Relaxed structures from a DFT study of an O vacancy holding one H in amorphous In-Ga-Sn-Zn oxide (In:Ga:Sn:Zn = 2:1:1:2)

They can include metastable forms and reference structures, such as a clean host or a free molecule. Learned potentials proposed many of the starting structures, and made any amorphous part.

A periodic cell (Ga10HIn20O84Sn10Zn20, charge +1), relaxed in r2SCAN:
145
Lattice="12.1761 0 0 0 12.1761 0 0 0 12.1761" pbc="T T T"
O 8.774 9.138 0.046
O 8.971 0.027 0.181
O 0.358 0.324 0.314
Zn 3.196 5.137 0.27
In 9.934 2.314 0.441
Ga 6.578 3.709 0.419
O 4.744 3.751 0.473
O 3.175 11.75 0.632
O 7.579 2.247 0.945
O 2.251 2.347 1.017
O 1.563 7.966 1.017
Zn 9.741 10.635 1.042
In 7.024 0.138 1.117
Ga 6.042 6.678 1.167
O 1.529 5.165 1.295
Zn 0.659 3.485 1.354
O 7.162 5.226 1.392
In 9.394 5.878 1.449
O 4.225 6.431 1.414
Zn 3.497 8.266 1.398
O 11.119 7.124 1.578
O 6.641 8.359 1.64
Zn 11.919 9.054 1.693
Ga 3.842 2.853 1.787
O 9.755 3.893 1.992
O 5.591 10.974 1.995
O 10.359 1.238 2.139
Sn 0.72 6.596 2.377
O 11.337 10.751 2.398
In 0.12 0.523 2.489
O 4.674 1.381 2.462
O 8.38 10.709 2.533
Sn 3.789 11.636 2.587
Zn 8.127 2.787 2.787
Zn 8.23 8.68 2.822
O 3.197 9.643 2.755
O 0.36 2.68 3.165
O 8.585 6.764 3.175
O 7.14 0.74 3.272
O 3.412 3.832 3.273
O 2.134 0.448 3.444
Zn 3.981 5.658 3.396
O 6.433 3.479 3.511
O 0.484 8.45 3.532
In 9.293 0.237 3.678
O 2.343 6.683 3.741
O 11.83 5.609 3.892
In 6.563 10.874 3.87
In 10.796 3.59 3.998
O 5.582 6.591 3.967
In 7.222 5.343 4.112
O 9.902 8.863 4.185
Sn 5.641 1.773 4.288
O 9.16 2.244 4.398
In 2.108 2.616 4.41
Sn 2.364 8.729 4.399
In 11.693 10.186 4.479
O 4.685 11.733 4.495
O 11.262 0.156 4.585
O 7.078 9.028 4.687
O 9.242 4.831 4.838
In 10.074 6.771 4.806
O 1.537 10.402 5.151
Ga 5.708 7.909 5.262
O 8.296 11.383 5.284
O 3.918 1.92 5.434
O 4.073 8.679 5.436
In 1.071 5.933 5.502
In 2.791 12.021 5.603
O 1.511 3.989 5.847
Sn 8.891 9.488 5.832
O 6.787 1.794 5.981
Ga 11.36 1.234 6.149
In 8.408 3.295 6.138
O 6.952 4.84 6.143
O 10.997 3.065 6.194
O 1.671 7.781 6.15
O 1.063 1.173 6.362
O 10.877 9.797 6.427
O 11.384 6.553 6.517
O 8.774 7.564 6.497
O 4.082 5.61 6.589
Zn 3.49 7.484 7.02
O 5.982 7.561 7.088
Zn 0.014 8.227 7.149
In 7.822 0.106 7.193
Zn 2.963 4.156 7.188
Zn 4.994 1.843 7.273
O 10.173 0.418 7.354
Zn 0.041 4.115 7.575
O 8.062 10.047 7.58
O 2.855 11.817 7.634
O 5.781 0.117 7.721
Sn 5.805 5.435 7.667
O 8.593 2.804 8.138
O 1.603 5.339 8.138
Zn 10.163 6.387 8.105
O 3.249 2.509 8.158
Sn 7.649 8.145 8.245
In 11.149 10.905 8.237
O 5.761 3.481 8.335
Sn 1.705 1.169 8.4
O 0.323 9.3 8.613
O 3.356 8.427 8.663
O 0.237 2.569 8.848
O 7.361 6.177 8.797
In 2.236 10.18 8.835
O 10.78 4.771 8.938
Zn 10.368 2.795 8.989
O 9.488 7.913 9.095
O 4.495 5.918 9.305
O 0.652 11.84 9.254
O 7.768 0.493 9.392
Sn 7.152 2.579 9.521
Ga 2.606 5.788 9.578
In 5.738 11.83 9.729
O 6.545 9.038 9.771
In 4.807 7.847 10.013
O 3.873 11.081 9.996
Zn 3.945 2.795 10.1
O 10.317 11.019 10.124
O 2.297 1.581 10.446
O 5.548 1.724 10.435
Ga 9.175 0.172 10.542
O 9.618 2.002 10.601
Zn 0.983 3.178 10.592
O 2.655 4.287 10.726
Zn 7.728 5.866 10.65
H 2.429 6.946 10.711
O 11.978 7.004 10.685
Zn 11.163 5.235 10.845
O 7.309 3.989 10.922
In 10.17 8.15 11.026
O 1.834 9.755 10.991
Zn 12.124 11.152 11.099
Ga 0.921 8.214 11.444
O 6.361 7.068 11.51
O 9.444 6.112 11.551
Ga 3.473 10.401 11.597
O 6.452 11.117 11.613
O 11.717 3.574 11.882
O 4.506 8.917 11.936
Sn 6.778 9.159 11.924
O 11.592 9.42 11.97
Ga 2.047 0.888 12.109

A periodic cell (Ga10HIn20O84Sn10Zn20, charge +1), relaxed in HSE06:
145
Lattice="12.1761 0 0 0 12.1761 0 0 0 12.1761" pbc="T T T"
O 8.77 9.143 0.022
O 8.954 0.013 0.181
O 0.377 0.314 0.339
Zn 3.192 5.135 0.273
Ga 6.59 3.694 0.401
In 9.949 2.319 0.459
O 4.76 3.747 0.48
O 3.187 11.743 0.639
O 7.575 2.233 0.952
O 2.27 2.352 1.015
O 1.553 7.963 1.011
In 7.039 0.115 1.133
Ga 6.05 6.671 1.14
Zn 9.722 10.632 1.055
O 1.534 5.174 1.321
Zn 0.677 3.489 1.366
O 7.169 5.222 1.353
O 4.239 6.434 1.409
Zn 3.493 8.264 1.385
In 9.392 5.873 1.461
O 11.118 7.112 1.581
O 6.65 8.351 1.611
Zn 11.931 9.055 1.684
Ga 3.86 2.85 1.786
O 9.759 3.894 1.998
O 5.594 10.994 2.019
O 10.348 1.223 2.14
Sn 0.711 6.602 2.379
O 11.337 10.742 2.402
In 0.104 0.515 2.499
O 4.662 1.381 2.49
O 8.372 10.723 2.553
Sn 3.786 11.632 2.598
Zn 8.131 2.793 2.786
Zn 8.191 8.674 2.849
O 3.192 9.642 2.752
O 0.353 2.675 3.175
O 8.576 6.747 3.183
O 7.129 0.746 3.289
O 3.427 3.833 3.264
O 2.125 0.446 3.438
Zn 3.977 5.675 3.383
O 6.451 3.488 3.533
O 0.482 8.449 3.526
In 9.279 0.246 3.695
O 2.332 6.692 3.729
O 11.82 5.618 3.893
In 6.549 10.899 3.892
In 10.795 3.593 4.017
O 5.588 6.587 3.988
In 7.22 5.347 4.14
O 9.889 8.852 4.197
Sn 5.641 1.792 4.286
O 9.161 2.247 4.407
In 2.12 2.628 4.385
Sn 2.358 8.727 4.386
In 11.68 10.177 4.468
O 4.652 11.711 4.5
O 11.247 0.146 4.581
O 7.062 9.05 4.685
In 10.055 6.768 4.821
O 9.24 4.826 4.853
O 1.525 10.393 5.129
Ga 5.704 7.919 5.264
O 8.287 11.386 5.298
O 3.918 1.919 5.414
O 4.06 8.664 5.421
In 1.051 5.934 5.488
In 2.76 12.015 5.593
O 1.531 4.003 5.815
Sn 8.887 9.496 5.832
O 6.773 1.788 5.976
Ga 11.356 1.227 6.144
In 8.382 3.285 6.136
O 1.668 7.769 6.126
O 11.022 3.058 6.181
O 6.961 4.845 6.157
O 1.052 1.152 6.372
O 10.867 9.816 6.416
O 11.379 6.568 6.515
O 8.765 7.585 6.49
O 4.094 5.614 6.603
Zn 3.482 7.489 7.015
O 5.995 7.566 7.082
Zn 0.023 8.259 7.11
In 7.83 0.087 7.215
Zn 2.964 4.154 7.174
O 10.168 0.406 7.342
Zn 4.981 1.827 7.26
Zn 0.057 4.098 7.585
O 8.063 10.038 7.578
O 2.847 11.815 7.62
Sn 5.806 5.449 7.665
O 5.812 0.131 7.755
O 3.238 2.495 8.15
O 8.583 2.812 8.138
O 1.615 5.326 8.137
Zn 10.201 6.386 8.127
Sn 7.657 8.137 8.239
In 11.163 10.918 8.233
O 5.75 3.493 8.31
Sn 1.703 1.161 8.394
O 0.34 9.328 8.575
O 3.365 8.444 8.655
O 0.247 2.555 8.843
O 7.349 6.181 8.795
In 2.247 10.188 8.836
Zn 10.357 2.81 9.012
O 10.801 4.765 8.955
O 9.479 7.893 9.107
O 0.662 11.843 9.249
O 4.497 5.936 9.298
O 7.776 0.53 9.415
Sn 7.117 2.587 9.485
Ga 2.617 5.776 9.575
O 6.555 9.018 9.764
In 5.741 11.851 9.756
In 4.807 7.859 9.997
O 3.886 11.083 9.995
Zn 3.915 2.781 10.092
O 10.326 11.043 10.108
O 5.536 1.737 10.414
O 2.287 1.565 10.454
Ga 9.188 0.185 10.553
O 9.704 1.979 10.635
Zn 0.978 3.156 10.594
Zn 7.727 5.853 10.648
O 2.654 4.285 10.725
H 2.44 6.942 10.705
O 11.974 7.019 10.687
O 7.325 3.958 10.902
Zn 11.166 5.244 10.869
In 10.165 8.142 11.032
O 1.842 9.756 10.986
Zn 12.121 11.165 11.097
Ga 0.912 8.23 11.444
O 6.361 7.071 11.494
O 9.441 6.113 11.569
Ga 3.48 10.403 11.591
O 6.443 11.101 11.623
O 11.732 3.582 11.898
O 4.506 8.915 11.919
Sn 6.785 9.146 11.902
O 11.587 9.421 11.96
Ga 2.058 0.884 12.127

A periodic cell (Ga10In20O85Sn10Zn20), relaxed in r2SCAN:
145
Lattice="12.1761 0 0 0 12.1761 0 0 0 12.1761" pbc="T T T"
O 8.971 0.047 0.147
Zn 3.163 5.332 0.18
O 0.324 0.38 0.306
In 9.954 2.314 0.43
Ga 6.583 3.742 0.409
O 4.751 3.838 0.446
O 3.114 11.751 0.669
O 7.575 2.268 0.924
Zn 9.743 10.579 0.901
O 2.262 2.368 1.019
In 7.044 0.151 1.079
O 1.564 8.057 1.085
Ga 6.046 6.685 1.22
Zn 0.686 3.539 1.33
O 1.522 5.233 1.282
O 7.181 5.237 1.414
In 9.43 5.892 1.435
O 4.235 6.475 1.498
Zn 3.547 8.308 1.485
O 11.124 7.157 1.589
Zn 12.11 9.175 1.644
Ga 3.865 2.917 1.742
O 6.618 8.382 1.664
O 9.767 3.899 1.98
O 5.601 11.002 1.974
O 10.357 1.246 2.134
O 4.675 1.422 2.438
Sn 0.705 6.638 2.405
In 0.132 0.555 2.499
O 8.45 10.699 2.479
O 11.508 10.789 2.511
Sn 3.808 11.675 2.595
Zn 8.146 2.767 2.769
Zn 8.283 8.683 2.773
O 3.21 9.692 2.814
O 0.371 2.7 3.134
O 7.17 0.728 3.242
O 8.605 6.772 3.162
O 3.429 3.856 3.25
Zn 3.988 5.678 3.412
O 2.164 0.486 3.487
O 6.456 3.457 3.511
O 0.498 8.445 3.586
In 9.324 0.215 3.664
O 2.348 6.687 3.769
In 6.601 10.856 3.825
O 11.841 5.605 3.901
In 10.806 3.591 3.985
O 5.616 6.58 3.967
In 7.253 5.328 4.078
O 9.909 8.861 4.199
Sn 5.662 1.749 4.278
O 9.175 2.239 4.39
In 2.141 2.626 4.351
Sn 2.369 8.734 4.442
In 11.717 10.203 4.517
O 4.74 11.776 4.488
O 11.26 0.195 4.618
O 7.095 9.021 4.678
O 9.261 4.835 4.824
In 10.098 6.776 4.791
O 1.563 10.411 5.209
Ga 5.732 7.899 5.25
O 8.304 11.361 5.265
O 3.938 1.942 5.434
O 4.099 8.67 5.438
In 1.095 5.928 5.514
In 2.803 12.047 5.619
O 1.522 3.967 5.802
Sn 8.884 9.462 5.841
O 6.815 1.762 5.976
In 8.431 3.283 6.129
O 6.975 4.823 6.11
Ga 11.343 1.255 6.171
O 10.993 3.09 6.202
O 1.693 7.773 6.186
O 1.04 1.157 6.402
O 10.865 9.797 6.436
O 4.098 5.59 6.538
O 11.394 6.543 6.517
O 8.798 7.543 6.538
Zn 3.531 7.474 7.036
Zn 2.993 4.112 7.111
O 6.001 7.535 7.068
In 7.798 0.082 7.174
Zn 0.016 8.203 7.165
Zn 4.998 1.831 7.271
O 10.139 0.428 7.352
Zn 0.029 4.136 7.575
Sn 5.835 5.422 7.629
O 8.017 10.035 7.571
O 2.862 11.82 7.647
O 5.751 0.085 7.713
O 8.605 2.878 8.148
O 1.618 5.319 8.088
Zn 10.069 6.417 8.067
O 3.244 2.5 8.153
In 11.147 10.919 8.221
O 5.785 3.453 8.283
Sn 7.608 8.154 8.295
Sn 1.693 1.164 8.407
O 0.313 9.307 8.6
O 3.37 8.451 8.652
O 0.218 2.576 8.846
O 7.401 6.157 8.78
In 2.221 10.174 8.839
O 10.789 4.833 8.929
Zn 10.362 2.858 9.005
O 9.464 7.942 9.141
O 4.544 5.862 9.216
O 0.643 11.833 9.262
O 7.747 0.524 9.359
Sn 7.155 2.597 9.513
Ga 2.693 5.628 9.506
In 5.693 11.823 9.725
O 6.424 8.988 9.778
O 3.802 11.112 10.038
Zn 3.932 2.748 10.115
In 4.662 7.758 10.129
O 10.284 11.042 10.074
O 2.282 1.546 10.443
O 5.547 1.725 10.428
Ga 9.161 0.199 10.505
O 9.603 2.031 10.591
Zn 0.963 3.158 10.589
O 2.654 4.191 10.692
Zn 7.721 5.909 10.661
Zn 11.164 5.288 10.832
O 12.008 7.072 10.778
O 7.301 4.016 10.906
O 2.759 6.853 10.947
O 1.732 9.723 11.042
In 10.229 8.213 11.059
Zn 12.112 11.137 11.108
Ga 1.295 7.935 11.394
O 9.456 6.135 11.54
O 6.287 7.034 11.54
Ga 3.381 10.404 11.621
O 6.457 11.133 11.58
O 11.715 3.603 11.87
Sn 6.699 9.154 11.912
O 4.489 8.994 12.008
Ga 2.023 0.908 12.123
O 8.666 9.067 12.164
O 11.287 9.685 12.153

A periodic cell (Ga10In20O85Sn10Zn20), relaxed in HSE06:
145
Lattice="12.1761 0 0 0 12.1761 0 0 0 12.1761" pbc="T T T"
O 8.945 0.034 0.139
Zn 3.148 5.341 0.182
O 0.347 0.371 0.33
In 9.971 2.321 0.446
Ga 6.595 3.726 0.392
O 4.768 3.826 0.45
O 3.132 11.75 0.675
O 7.572 2.254 0.93
Zn 9.704 10.565 0.881
O 2.279 2.372 1.023
In 7.052 0.134 1.087
O 1.555 8.056 1.081
Ga 6.052 6.675 1.191
Zn 0.704 3.544 1.343
O 1.523 5.245 1.309
O 7.185 5.23 1.379
In 9.427 5.881 1.45
O 4.246 6.478 1.49
Zn 3.545 8.309 1.474
O 11.118 7.137 1.595
O 6.626 8.37 1.631
Zn 12.114 9.187 1.635
Ga 3.883 2.913 1.742
O 9.772 3.895 1.988
O 5.609 11.016 1.996
O 10.35 1.229 2.129
Sn 0.695 6.65 2.408
In 0.123 0.553 2.511
O 4.672 1.42 2.461
O 8.455 10.7 2.496
O 11.545 10.787 2.531
Sn 3.813 11.673 2.605
Zn 8.15 2.765 2.769
Zn 8.244 8.673 2.802
O 3.212 9.693 2.814
O 0.366 2.695 3.146
O 3.445 3.856 3.243
O 8.595 6.752 3.171
O 7.169 0.729 3.252
Zn 3.983 5.692 3.397
O 2.168 0.49 3.49
O 6.476 3.454 3.539
O 0.501 8.442 3.584
In 9.319 0.218 3.673
O 2.34 6.697 3.756
In 6.6 10.876 3.842
O 11.832 5.614 3.902
In 10.806 3.593 4.005
O 5.622 6.573 3.983
In 7.248 5.326 4.104
O 9.902 8.845 4.217
Sn 5.665 1.751 4.279
In 2.155 2.638 4.331
O 9.182 2.239 4.399
Sn 2.368 8.732 4.431
In 11.716 10.197 4.516
O 4.729 11.772 4.491
O 11.246 0.189 4.619
O 7.086 9.037 4.674
O 9.258 4.828 4.836
In 10.082 6.769 4.805
Ga 5.73 7.906 5.249
O 1.563 10.401 5.194
O 8.301 11.359 5.276
O 3.943 1.941 5.419
O 4.091 8.659 5.423
In 1.078 5.931 5.494
In 2.777 12.046 5.611
O 1.544 3.985 5.771
Sn 8.888 9.467 5.844
O 6.811 1.746 5.972
In 8.408 3.271 6.124
O 6.984 4.826 6.125
Ga 11.338 1.252 6.168
O 11.016 3.086 6.192
O 1.695 7.759 6.163
O 1.029 1.14 6.414
O 10.86 9.817 6.43
O 11.393 6.558 6.513
O 8.796 7.56 6.54
O 4.109 5.595 6.553
Zn 3.528 7.483 7.03
Zn 2.989 4.117 7.103
O 6.013 7.539 7.06
Zn 0.033 8.228 7.133
In 7.801 0.066 7.188
O 10.136 0.418 7.344
Zn 4.982 1.816 7.262
Zn 0.037 4.128 7.588
Sn 5.834 5.433 7.627
O 8.016 10.024 7.567
O 2.854 11.824 7.633
O 5.775 0.096 7.743
O 3.231 2.491 8.148
O 8.595 2.883 8.145
O 1.626 5.307 8.093
Zn 10.092 6.421 8.077
In 11.163 10.933 8.22
O 5.773 3.464 8.259
Sn 7.611 8.148 8.29
Sn 1.689 1.161 8.403
O 3.373 8.466 8.648
O 0.334 9.335 8.565
O 0.226 2.569 8.842
O 7.383 6.162 8.779
In 2.232 10.188 8.839
O 10.799 4.833 8.944
Zn 10.349 2.874 9.024
O 4.539 5.874 9.209
O 9.45 7.924 9.153
O 0.654 11.838 9.257
O 7.756 0.559 9.374
Sn 7.123 2.603 9.476
Ga 2.698 5.622 9.509
In 5.693 11.844 9.746
O 6.425 8.967 9.769
O 3.81 11.117 10.036
Zn 3.905 2.739 10.11
In 4.657 7.763 10.113
O 10.297 11.07 10.062
O 5.536 1.736 10.402
Ga 9.173 0.218 10.509
O 2.271 1.537 10.452
O 9.681 2.014 10.622
Zn 0.957 3.141 10.591
O 2.649 4.194 10.696
Zn 7.717 5.894 10.658
O 11.998 7.09 10.787
O 7.314 3.986 10.886
Zn 11.162 5.297 10.852
O 2.749 6.857 10.936
O 1.737 9.728 11.043
In 10.216 8.201 11.067
Zn 12.104 11.144 11.116
Ga 1.294 7.943 11.39
O 6.278 7.034 11.521
O 9.448 6.132 11.561
Ga 3.386 10.411 11.616
O 6.436 11.121 11.587
O 11.73 3.613 11.886
Sn 6.691 9.143 11.888
O 4.485 8.992 11.992
Ga 2.035 0.908 12.14
O 8.646 9.072 12.12
O 11.264 9.683 12.154

A periodic cell (Ga10HIn20O84Sn10Zn20, charge -1), relaxed in r2SCAN:
145
Lattice="12.1761 0 0 0 12.1761 0 0 0 12.1761" pbc="T T T"
O 8.979 0.144 0.149
Zn 3.387 5.149 0.139
O 0.361 0.36 0.284
In 9.954 2.347 0.424
Ga 6.573 3.741 0.419
O 4.751 3.733 0.52
O 3.184 11.769 0.568
O 7.58 2.291 0.916
O 1.692 7.998 0.855
Zn 9.751 10.686 0.914
O 2.263 2.292 1.029
In 7 0.206 1.053
Ga 6.121 6.767 1.118
O 1.869 5.021 1.282
Zn 0.73 3.49 1.357
O 7.153 5.265 1.354
O 4.319 6.484 1.363
O 10.015 7.891 1.406
Zn 3.536 8.291 1.382
In 9.329 5.887 1.545
O 6.776 8.423 1.583
Ga 3.794 2.884 1.841
Sn 0.698 6.502 1.945
Zn 11.625 8.973 1.878
O 5.599 10.959 1.919
O 9.717 3.895 1.982
O 10.428 1.303 2.126
O 4.679 1.382 2.406
In 0.16 0.518 2.485
O 8.425 10.693 2.458
O 11.253 10.817 2.462
Sn 3.808 11.638 2.529
Zn 8.552 8.613 2.628
O 3.222 9.66 2.74
Zn 8.111 2.751 2.791
O 7.165 0.718 3.189
O 0.398 2.713 3.195
Zn 3.89 5.689 3.277
O 8.456 6.692 3.316
O 2.16 0.394 3.412
O 3.411 3.813 3.372
O 6.405 3.434 3.488
O 2.252 6.744 3.533
In 9.356 0.175 3.596
O 0.428 8.581 3.559
In 6.633 10.786 3.739
O 11.557 5.593 3.86
In 10.745 3.564 3.969
O 5.471 6.578 4.008
Sn 5.645 1.691 4.244
In 7.1 5.305 4.155
O 9.894 8.775 4.236
O 9.156 2.17 4.37
Sn 2.316 8.743 4.352
O 4.773 11.748 4.428
O 11.289 0.188 4.59
In 2.055 2.661 4.555
In 11.711 10.213 4.577
O 7.043 9.025 4.747
O 9.138 4.748 4.865
In 9.976 6.69 4.93
In 0.935 6.012 5.154
O 1.589 10.408 5.237
O 8.283 11.378 5.215
Ga 5.669 7.921 5.264
O 3.915 1.875 5.412
O 4.036 8.712 5.408
In 2.863 12.018 5.544
Sn 8.841 9.478 5.807
O 6.781 1.789 5.939
O 1.416 4.157 5.888
Ga 11.309 1.244 6.145
In 8.385 3.254 6.126
O 1.677 7.676 6.074
O 10.914 3.061 6.186
O 6.883 4.802 6.176
O 1.06 1.279 6.259
O 10.737 9.934 6.392
O 8.821 7.566 6.618
O 4.058 5.628 6.661
O 11.42 6.314 6.652
Zn 3.475 7.494 6.957
In 7.841 0.107 7.138
O 5.969 7.582 7.101
Zn 4.964 1.897 7.221
Zn 2.786 4.348 7.267
O 10.139 0.442 7.365
Zn 12.015 4.319 7.43
O 8.027 10.068 7.563
O 2.882 11.922 7.586
O 5.788 0.17 7.671
Sn 5.792 5.456 7.696
Zn 0.553 7.495 7.752
O 3.172 2.623 8.074
O 8.564 2.872 8.148
Zn 10.06 6.494 8.162
In 11.13 10.792 8.199
Sn 1.657 1.249 8.3
O 5.705 3.484 8.35
O 1.52 5.712 8.279
Sn 7.629 8.2 8.303
O 0.364 9.188 8.532
O 3.254 8.407 8.627
In 2.203 10.238 8.72
O 0.244 2.711 8.756
O 7.365 6.201 8.792
Zn 10.366 2.866 8.961
O 10.722 4.848 8.978
O 0.634 11.851 9.067
O 9.404 7.943 9.277
O 7.77 0.516 9.366
O 4.549 5.965 9.353
Sn 7.124 2.582 9.507
Ga 2.671 5.888 9.669
O 6.439 9.168 9.707
In 5.728 11.826 9.651
O 3.879 11.008 9.888
Zn 3.947 2.799 9.979
In 4.768 7.934 9.966
O 10.399 11.143 10.087
O 2.261 1.582 10.373
O 5.509 1.71 10.386
Ga 9.197 0.232 10.501
Zn 0.99 3.225 10.533
O 9.633 2.07 10.575
O 2.709 4.269 10.626
Zn 7.741 5.877 10.64
O 11.938 7.085 10.813
O 7.218 4.014 10.887
Zn 11.153 5.261 10.86
H 2.592 6.94 10.869
O 1.747 9.914 10.914
Zn 12.126 11.216 11.072
In 10.045 8.101 11.303
O 6.402 7.167 11.454
Ga 0.818 8.42 11.467
Ga 3.435 10.438 11.521
O 9.429 5.99 11.597
O 6.314 11.239 11.587
O 8.655 9.556 11.801
O 11.781 3.605 11.887
O 4.491 8.975 11.895
Sn 6.713 9.282 11.881
Ga 2.05 0.908 12.056
O 11.537 9.531 12.076

A periodic cell (Ga10HIn20O84Sn10Zn20, charge -1), relaxed in HSE06:
145
Lattice="12.1761 0 0 0 12.1761 0 0 0 12.1761" pbc="T T T"
O 8.982 0.127 0.148
Zn 3.405 5.144 0.136
O 0.382 0.346 0.307
In 9.977 2.347 0.44
Ga 6.587 3.713 0.399
O 4.769 3.726 0.528
O 3.194 11.763 0.567
O 1.738 7.989 0.826
O 7.582 2.267 0.918
Zn 9.741 10.67 0.917
O 2.279 2.298 1.023
In 7.035 0.171 1.067
Ga 6.134 6.754 1.091
O 1.896 5.023 1.287
O 7.162 5.251 1.307
Zn 0.752 3.496 1.371
O 4.342 6.485 1.364
O 9.98 7.873 1.419
Zn 3.571 8.299 1.377
In 9.314 5.873 1.552
O 6.765 8.417 1.554
Ga 3.803 2.885 1.844
Sn 0.739 6.517 1.907
Zn 11.566 8.95 1.931
O 5.603 10.979 1.938
O 9.72 3.89 1.983
O 10.429 1.286 2.126
O 4.662 1.382 2.43
In 0.151 0.502 2.495
O 8.415 10.705 2.466
O 11.24 10.812 2.498
Sn 3.808 11.637 2.53
Zn 8.514 8.594 2.643
O 3.232 9.662 2.743
Zn 8.108 2.739 2.792
O 7.16 0.721 3.198
O 0.392 2.712 3.208
Zn 3.886 5.7 3.273
O 8.431 6.657 3.319
O 2.152 0.371 3.393
O 3.412 3.816 3.369
O 6.412 3.428 3.505
O 2.25 6.762 3.525
In 9.359 0.171 3.607
O 0.43 8.599 3.581
In 6.628 10.809 3.755
O 11.508 5.586 3.894
In 10.734 3.568 3.985
O 5.472 6.566 4.034
Sn 5.638 1.689 4.239
In 7.083 5.291 4.183
O 9.876 8.75 4.248
Sn 2.317 8.75 4.345
O 9.161 2.164 4.374
O 4.761 11.752 4.429
O 11.284 0.186 4.599
In 2.05 2.69 4.551
In 11.719 10.217 4.595
O 7.035 9.041 4.737
O 9.113 4.732 4.884
In 9.944 6.673 4.938
In 0.904 6.035 5.123
O 1.599 10.412 5.23
O 8.279 11.377 5.224
Ga 5.67 7.928 5.262
O 3.903 1.876 5.392
O 4.031 8.7 5.395
In 2.844 12.033 5.528
Sn 8.835 9.477 5.802
O 6.767 1.776 5.93
O 1.42 4.193 5.862
O 1.678 7.668 6.049
Ga 11.303 1.25 6.142
In 8.361 3.236 6.125
O 10.918 3.061 6.179
O 6.877 4.791 6.191
O 1.056 1.29 6.252
O 10.718 9.958 6.385
O 8.816 7.576 6.616
O 4.066 5.635 6.676
O 11.415 6.323 6.662
Zn 3.471 7.499 6.95
O 5.984 7.583 7.093
In 7.851 0.088 7.155
Zn 4.952 1.893 7.207
Zn 2.774 4.363 7.256
O 10.131 0.437 7.355
Zn 12.008 4.33 7.421
O 8.018 10.054 7.552
O 2.876 11.937 7.567
O 5.824 0.2 7.715
Sn 5.792 5.467 7.694
Zn 0.573 7.509 7.732
O 3.16 2.623 8.062
O 8.552 2.863 8.147
Zn 10.059 6.489 8.168
In 11.145 10.805 8.189
Sn 1.652 1.259 8.283
O 5.691 3.495 8.334
O 1.537 5.729 8.28
Sn 7.633 8.191 8.299
O 0.383 9.218 8.485
O 3.263 8.438 8.613
O 0.257 2.72 8.739
In 2.208 10.261 8.711
O 7.358 6.199 8.786
Zn 10.357 2.883 8.978
O 10.728 4.848 8.991
O 0.638 11.867 9.037
O 4.556 5.988 9.344
O 9.387 7.923 9.29
O 7.782 0.545 9.399
Sn 7.085 2.578 9.469
Ga 2.685 5.888 9.667
O 6.445 9.146 9.699
In 5.727 11.846 9.683
In 4.761 7.95 9.945
O 3.884 11.016 9.886
Zn 3.915 2.788 9.969
O 10.414 11.144 10.074
O 2.243 1.574 10.377
O 5.491 1.719 10.368
Ga 9.222 0.24 10.508
Zn 0.986 3.217 10.529
O 9.75 2.034 10.605
O 2.712 4.275 10.618
Zn 7.74 5.856 10.634
O 11.935 7.109 10.836
O 7.247 3.971 10.869
Zn 11.153 5.274 10.874
H 2.62 6.947 10.868
O 1.732 9.931 10.909
Zn 12.119 11.217 11.086
In 10.04 8.089 11.317
O 6.406 7.166 11.438
Ga 0.807 8.446 11.495
Ga 3.427 10.439 11.511
O 9.427 5.989 11.608
O 6.329 11.219 11.593
O 8.653 9.534 11.799
O 11.801 3.624 11.9
O 4.495 8.982 11.87
Sn 6.719 9.262 11.854
Ga 2.059 0.907 12.067
O 11.523 9.529 12.112
